Relaxed structures from a DFT study of Pd on Zr's site at the I2 stacking fault on (0001) in Zr (P63/mmc)

They can include metastable forms and reference structures, such as a clean host or a free molecule. Learned potentials proposed many of the starting structures, and made any amorphous part.

A guest at one site (PdZr119), relaxed in r2SCAN:
120
Lattice="9.7341 -5.62 0 0 11.24 0 -1.6224 -0.9367 25.819" pbc="T T T"
Zr 6.487 -3.75 2.56
Zr 1.616 -0.935 2.567
Zr 4.865 -0.936 2.574
Zr 8.107 -0.938 2.57
Zr -0.002 1.867 2.567
Zr 3.242 1.872 2.557
Zr 6.487 1.87 2.573
Zr 1.622 4.682 2.574
Zr 4.863 4.683 2.573
Zr 8.112 4.683 2.569
Zr -0.004 7.493 2.56
Zr 3.241 7.49 2.57
Zr 4.861 -2.812 5.137
Zr 8.118 -2.815 5.14
Zr 3.23 -0.008 5.142
Zr 1.608 2.802 5.142
Zr 4.861 2.807 5.137
Zr 8.105 2.822 5.145
Zr -0.005 5.616 5.137
Zr 6.496 5.608 5.145
Zr 1.621 8.438 5.14
Zr -0.007 -0.004 5.185
Zr 6.486 -0.002 5.168
Zr 3.241 5.618 5.168
Zr 6.46 -3.738 7.694
Zr 8.11 -0.961 7.744
Zr 1.569 -0.916 7.739
Zr 4.832 -0.937 7.747
Zr -0.009 1.817 7.739
Zr 3.255 1.879 7.699
Zr 6.494 1.889 7.745
Zr 1.605 4.653 7.747
Zr 4.883 4.679 7.745
Zr -0.007 7.463 7.694
Zr 3.223 7.504 7.744
Zr 8.158 4.71 7.756
Zr 4.879 -2.834 10.312
Zr 8.117 -2.835 10.296
Pd -0.01 -0.006 10.273
Zr 3.184 -0.023 10.308
Zr 6.469 -0.01 10.312
Zr 1.572 2.769 10.308
Zr 4.817 2.781 10.314
Zr 8.098 2.833 10.301
Zr -0.015 5.642 10.312
Zr 3.226 5.607 10.312
Zr 6.502 5.597 10.301
Zr 1.603 8.448 10.296
Zr 8.149 -4.69 12.834
Zr 0.012 9.402 12.834
Zr 3.301 -1.894 12.905
Zr 6.538 -1.877 12.884
Zr 1.63 0.941 12.874
Zr 4.854 0.915 12.885
Zr 8.116 0.982 12.879
Zr 3.22 3.746 12.885
Zr 6.453 3.725 12.908
Zr 0.01 3.806 12.905
Zr 4.908 6.538 12.879
Zr 1.644 6.6 12.884
Zr 6.527 -3.759 15.444
Zr 1.624 -0.931 15.438
Zr 0.006 1.872 15.438
Zr 8.132 4.695 15.43
Zr 0.008 7.532 15.444
Zr 4.883 -0.937 15.481
Zr 8.124 -0.919 15.482
Zr 3.233 1.867 15.459
Zr 6.492 1.873 15.481
Zr 1.63 4.697 15.481
Zr 4.868 4.685 15.481
Zr 3.266 7.495 15.482
Zr 8.122 -4.683 18.051
Zr 3.246 -1.866 18.064
Zr 6.495 -1.874 18.057
Zr 1.624 0.938 18.054
Zr 4.873 0.942 18.061
Zr 8.121 0.942 18.059
Zr 0.007 3.744 18.064
Zr 3.252 3.749 18.061
Zr 6.503 3.754 18.061
Zr 1.624 6.562 18.057
Zr 4.877 6.562 18.059
Zr 0.006 9.376 18.051
Zr 6.493 -3.745 20.633
Zr 1.626 -0.934 20.636
Zr 4.872 -0.935 20.638
Zr 8.115 -0.936 20.636
Zr 0.004 1.875 20.636
Zr 3.247 1.875 20.635
Zr 6.492 1.877 20.637
Zr 1.626 4.687 20.638
Zr 4.872 4.684 20.637
Zr 8.115 4.685 20.635
Zr 0.004 7.496 20.633
Zr 3.247 7.495 20.636
Zr 8.112 -4.683 23.219
Zr 3.246 -1.872 23.222
Zr 6.49 -1.874 23.221
Zr 1.623 0.937 23.217
Zr 4.868 0.937 23.221
Zr 8.113 0.937 23.217
Zr 0.001 3.747 23.222
Zr 3.245 3.748 23.221
Zr 6.491 3.747 23.225
Zr 1.622 6.557 23.221
Zr 4.867 6.557 23.217
Zr 0 9.367 23.219
Zr 3.244 -3.746 25.801
Zr 6.489 -3.747 25.8
Zr -1.621 -0.936 25.801
Zr 1.624 -0.937 25.801
Zr 4.868 -0.936 25.809
Zr 0 1.875 25.801
Zr 3.247 1.875 25.8
Zr 6.489 1.872 25.803
Zr -1.622 4.683 25.801
Zr 1.623 4.684 25.809
Zr 4.866 4.683 25.803
Zr -0.001 7.493 25.8

A guest at one site (PdZr119), relaxed in r2SCAN:
120
Lattice="9.7341 -5.62 0 0 11.24 0 -1.6224 -0.9367 25.819" pbc="T T T"
Zr 3.245 0.01 0.002
Zr 1.631 2.805 0.002
Zr 4.859 2.806 0.003
Zr 6.491 -3.747 2.586
Zr 1.644 -0.927 2.577
Zr 4.845 -0.926 2.576
Zr 8.109 -0.936 2.561
Zr 0.019 1.888 2.577
Zr 6.472 1.886 2.574
Zr 1.621 4.658 2.576
Zr 4.869 4.661 2.574
Zr 8.113 4.684 2.561
Zr 0 7.494 2.586
Zr 3.244 7.49 2.561
Zr 3.244 1.873 2.655
Zr 4.868 -2.79 5.14
Zr 8.129 -2.823 5.144
Zr -0.036 -0.021 5.114
Zr 6.52 -0.02 5.115
Zr 8.091 2.796 5.143
Zr 0.018 5.61 5.14
Zr 6.467 5.609 5.143
Zr 3.243 5.657 5.115
Zr 1.62 8.452 5.144
Zr 3.242 0.049 5.227
Zr 1.664 2.783 5.227
Zr 4.824 2.785 5.219
Zr 6.482 -3.751 7.727
Zr 8.174 -0.976 7.726
Zr 1.546 -0.89 7.711
Zr 4.933 -0.896 7.71
Zr 0.002 1.784 7.711
Zr 6.468 1.784 7.711
Zr 8.039 4.641 7.726
Zr 1.69 4.72 7.71
Zr 4.779 4.71 7.711
Zr -0.008 7.489 7.727
Zr 3.241 7.567 7.726
Pd 3.244 1.873 7.756
Zr 3.24 0.019 10.187
Zr 1.637 2.796 10.187
Zr 4.848 2.799 10.2
Zr 4.877 -2.783 10.307
Zr 8.125 -2.84 10.303
Zr -0.046 -0.027 10.311
Zr 6.526 -0.028 10.312
Zr 8.087 2.779 10.303
Zr 0.028 5.616 10.307
Zr 6.45 5.614 10.303
Zr 3.238 5.666 10.312
Zr 1.603 8.457 10.303
Zr 3.248 -1.834 12.841
Zr 1.64 0.947 12.817
Zr 4.858 0.943 12.819
Zr 0.036 3.73 12.841
Zr 3.246 3.736 12.819
Zr 6.462 3.731 12.846
Zr 8.109 -4.682 12.903
Zr 6.5 -1.876 12.909
Zr 8.122 0.938 12.906
Zr 1.625 6.567 12.909
Zr 4.873 6.565 12.906
Zr -0.001 9.364 12.903
Zr 3.249 1.876 15.443
Zr 6.494 -3.746 15.496
Zr 1.627 -0.923 15.455
Zr 4.87 -0.922 15.457
Zr 8.135 -0.942 15.475
Zr 0.015 1.871 15.455
Zr 6.483 1.87 15.458
Zr 1.637 4.679 15.457
Zr 4.861 4.679 15.458
Zr 8.101 4.677 15.473
Zr 0.003 7.497 15.496
Zr 3.251 7.516 15.475
Zr 8.118 -4.682 18.066
Zr 3.246 -1.87 18.056
Zr 6.489 -1.868 18.066
Zr 1.626 0.939 18.055
Zr 4.865 0.94 18.055
Zr 8.108 0.937 18.068
Zr 0.003 3.746 18.056
Zr 3.247 3.743 18.055
Zr 6.489 3.747 18.056
Zr 1.627 6.554 18.066
Zr 4.865 6.554 18.068
Zr 0.004 9.372 18.066
Zr 6.491 -3.746 20.646
Zr 1.625 -0.932 20.64
Zr 4.868 -0.934 20.637
Zr 8.116 -0.938 20.643
Zr 0.005 1.874 20.64
Zr 3.245 1.874 20.642
Zr 6.489 1.873 20.639
Zr 1.625 4.683 20.637
Zr 4.867 4.683 20.639
Zr 8.112 4.684 20.639
Zr 0.001 7.495 20.646
Zr 3.245 7.498 20.643
Zr 8.115 -4.682 23.227
Zr 3.243 -1.871 23.226
Zr 6.488 -1.873 23.225
Zr 1.624 0.937 23.232
Zr 4.867 0.939 23.226
Zr 8.111 0.937 23.232
Zr 0.001 3.744 23.226
Zr 3.246 3.745 23.226
Zr 6.491 3.748 23.223
Zr 1.622 6.555 23.225
Zr 4.867 6.556 23.232
Zr 0.002 9.369 23.227
Zr 3.246 -3.743 25.811
Zr 6.493 -3.748 25.811
Zr -1.621 -0.936 25.804
Zr 4.866 -0.935 25.803
Zr 6.488 1.873 25.81
Zr -1.618 4.683 25.811
Zr 1.623 4.681 25.803
Zr 4.866 4.682 25.81
Zr 0 7.497 25.811

A guest at one site (PdZr119), relaxed in r2SCAN:
120
Lattice="9.7341 -5.62 0 0 11.24 0 -1.6224 -0.9367 25.819" pbc="T T T"
Zr 4.83 2.789 0.05
Zr 3.244 0.043 0.053
Zr 1.66 2.788 0.053
Zr 6.487 -3.746 2.557
Zr 8.154 -0.96 2.556
Zr 1.575 -0.879 2.559
Zr 4.911 -0.881 2.558
Zr 0.026 1.804 2.559
Zr 6.458 1.804 2.558
Pd 3.245 1.873 2.553
Zr 1.693 4.694 2.558
Zr 4.791 4.691 2.558
Zr 8.068 4.658 2.555
Zr -0.001 7.491 2.557
Zr 3.246 7.541 2.556
Zr 4.867 -2.781 5.118
Zr 8.134 -2.829 5.116
Zr -0.029 -0.017 5.144
Zr 3.241 0.042 5.05
Zr 6.512 -0.017 5.143
Zr 1.657 2.786 5.05
Zr 4.825 2.786 5.051
Zr 8.083 2.79 5.115
Zr 0.025 5.606 5.118
Zr 3.242 5.648 5.143
Zr 6.458 5.605 5.115
Zr 1.617 8.459 5.116
Zr 3.239 1.87 7.609
Zr 6.484 -3.751 7.687
Zr 1.639 -0.928 7.704
Zr 4.838 -0.927 7.705
Zr 8.096 -0.935 7.709
Zr 0.016 1.883 7.704
Zr 6.464 1.882 7.704
Zr 1.616 4.653 7.705
Zr 4.862 4.657 7.704
Zr 8.113 4.684 7.709
Zr -0.006 7.491 7.687
Zr 3.238 7.479 7.709
Zr 4.863 -2.816 10.287
Zr 8.103 -2.812 10.287
Zr -0.007 -0.004 10.302
Zr 3.238 0.006 10.283
Zr 6.486 -0.004 10.302
Zr 1.624 2.801 10.283
Zr 4.854 2.802 10.281
Zr 8.11 2.807 10.289
Zr -0.007 5.62 10.287
Zr 3.24 5.619 10.302
Zr 6.486 5.62 10.289
Zr 1.616 8.424 10.287
Zr 8.116 -4.679 12.888
Zr 3.249 -1.868 12.882
Zr 6.495 -1.872 12.889
Zr 1.629 0.941 12.891
Zr 4.872 0.941 12.888
Zr 8.12 0.94 12.89
Zr 0.007 3.748 12.882
Zr 3.251 3.749 12.888
Zr 6.493 3.749 12.883
Zr 1.626 6.561 12.889
Zr 4.874 6.562 12.89
Zr 0.006 9.368 12.888
Zr 6.495 -3.746 15.485
Zr 1.629 -0.934 15.483
Zr 4.87 -0.933 15.477
Zr 8.12 -0.934 15.482
Zr 0.005 1.878 15.483
Zr 3.251 1.877 15.485
Zr 6.495 1.875 15.481
Zr 1.627 4.684 15.477
Zr 4.871 4.687 15.481
Zr 8.118 4.687 15.478
Zr 0.004 7.498 15.485
Zr 3.252 7.499 15.482
Zr 8.115 -4.683 18.076
Zr 3.245 -1.872 18.075
Zr 6.491 -1.872 18.071
Zr 1.625 0.938 18.08
Zr 4.87 0.939 18.076
Zr 8.114 0.938 18.082
Zr 0.002 3.746 18.075
Zr 3.249 3.748 18.076
Zr 6.493 3.749 18.069
Zr 1.625 6.558 18.071
Zr 4.869 6.558 18.082
Zr 0.002 9.369 18.076
Zr 4.871 -0.937 20.645
Zr 1.624 4.687 20.645
Zr 8.11 4.682 20.648
Zr 6.493 -3.743 20.656
Zr 1.623 -0.924 20.664
Zr 8.112 -0.938 20.657
Zr 0.011 1.868 20.664
Zr 3.236 1.868 20.665
Zr 6.49 1.877 20.656
Zr 4.87 4.682 20.656
Zr 0.004 7.495 20.656
Zr 3.244 7.494 20.657
Zr 8.13 -4.671 23.234
Zr 3.225 -1.862 23.233
Zr 6.486 -1.872 23.232
Zr 4.85 0.949 23.233
Zr 8.113 0.938 23.249
Zr 0 3.723 23.233
Zr 3.247 3.726 23.233
Zr 6.492 3.748 23.232
Zr 1.622 6.553 23.232
Zr 4.869 6.557 23.249
Zr 0.02 9.377 23.234
Zr 1.622 0.937 23.324
Zr 6.516 -3.767 25.812
Zr 3.252 -3.713 25.809
Zr 4.89 -0.949 25.785
Zr 6.464 1.852 25.812
Zr -1.59 4.673 25.809
Zr 1.623 4.709 25.785
Zr 4.836 4.672 25.812
Zr 8.089 4.67 25.785
Zr -0.005 7.527 25.812

A guest at one site (PdZr119), relaxed in r2SCAN:
120
Lattice="9.7341 -5.62 0 0 11.24 0 -1.6224 -0.9367 25.819" pbc="T T T"
Zr 8.106 -0.968 2.545
Zr 1.586 -0.915 2.478
Zr 4.841 -0.917 2.542
Zr 0.001 1.831 2.478
Zr 6.52 1.885 2.542
Zr 1.627 4.651 2.542
Zr 4.892 4.704 2.542
Zr 8.147 4.704 2.483
Zr 3.214 7.504 2.545
Zr 6.467 -3.733 2.568
Zr 3.268 1.887 2.569
Zr 0 7.467 2.568
Zr -0.001 -0.001 5.021
Zr 4.87 -2.813 5.118
Zr 8.13 -2.822 5.117
Zr 3.225 -0.013 5.115
Zr 6.486 -0.001 5.103
Zr 1.601 2.799 5.115
Zr 4.862 2.807 5.119
Zr 8.109 2.829 5.117
Zr -0.001 5.624 5.118
Zr 3.243 5.618 5.103
Zr 6.504 5.608 5.117
Zr 1.621 8.452 5.117
Zr 6.48 -3.747 7.713
Zr 1.608 -0.933 7.693
Zr 4.861 -0.944 7.703
Zr 8.11 -0.938 7.703
Zr -0.004 1.859 7.693
Zr 3.245 1.874 7.712
Zr 6.48 1.872 7.705
Zr 1.613 4.682 7.703
Zr 4.861 4.676 7.705
Zr 8.118 4.687 7.691
Zr -0.005 7.486 7.713
Zr 3.243 7.492 7.703
Zr 4.861 -2.814 10.305
Zr 8.107 -2.813 10.297
Zr -0.009 -0.005 10.291
Zr 3.238 -0.005 10.295
Zr 6.482 -0.005 10.292
Zr 1.614 2.806 10.295
Zr 4.858 2.805 10.306
Zr 8.103 2.807 10.296
Zr -0.006 5.617 10.305
Zr 3.237 5.617 10.292
Zr 6.482 5.614 10.296
Zr 1.617 8.428 10.297
Zr 8.116 -4.683 12.894
Zr 3.249 -1.87 12.897
Zr 6.496 -1.871 12.895
Zr 1.624 0.938 12.887
Zr 4.871 0.936 12.894
Zr 8.114 0.942 12.891
Zr 0.005 3.749 12.897
Zr 6.495 3.75 12.9
Zr 3.246 3.75 12.894
Zr 1.628 6.561 12.895
Zr 4.873 6.556 12.891
Zr 0.003 9.37 12.894
Zr 6.495 -3.746 15.487
Zr 1.624 -0.934 15.486
Zr 4.872 -0.934 15.496
Zr 8.116 -0.932 15.484
Zr 0.003 1.874 15.486
Zr 3.247 1.875 15.482
Zr 6.492 1.875 15.488
Zr 1.627 4.686 15.496
Zr 4.869 4.685 15.488
Zr 8.115 4.685 15.491
Zr 0.004 7.497 15.487
Zr 3.251 7.495 15.484
Zr 8.114 -4.695 18.092
Zr 3.244 -1.875 18.083
Zr 6.493 -1.873 18.084
Zr 1.627 0.939 18.074
Zr 4.867 0.94 18.084
Zr 8.113 0.935 18.073
Zr -0.001 3.747 18.083
Zr 3.247 3.745 18.084
Zr 6.502 3.754 18.093
Zr 1.624 6.56 18.084
Zr 4.866 6.558 18.073
Zr -0.009 9.374 18.092
Zr 6.511 -3.756 20.654
Zr 1.606 -0.947 20.654
Zr 4.868 -0.935 20.669
Zr 8.114 -0.931 20.651
Zr -0.017 1.864 20.654
Zr 3.244 1.873 20.654
Zr 6.49 1.895 20.654
Zr 1.624 4.684 20.669
Zr 4.887 4.673 20.654
Zr 8.115 4.685 20.747
Zr 0.002 7.517 20.654
Zr 3.251 7.492 20.651
Zr 3.221 -1.853 23.235
Zr 6.485 -1.904 23.234
Zr 4.899 0.948 23.236
Zr 8.113 0.91 23.208
Zr 1.647 0.951 23.207
Zr 0.006 3.716 23.235
Zr 3.271 3.768 23.236
Zr 1.593 6.568 23.234
Zr 4.845 6.571 23.208
Zr 8.113 -4.726 23.299
Zr 6.528 3.769 23.296
Zr -0.036 9.389 23.299
Zr 6.446 -3.803 25.796
Zr 8.111 -0.985 25.796
Pd -1.622 -0.937 25.805
Zr 1.595 -0.868 25.796
Zr 4.869 -0.937 25.798
Zr 0.046 1.815 25.796
Zr 3.287 1.898 25.796
Zr 6.565 1.868 25.796
Zr 1.623 4.685 25.798
Zr 4.9 4.752 25.796
Zr -0.07 7.484 25.796
Zr 3.203 7.517 25.796
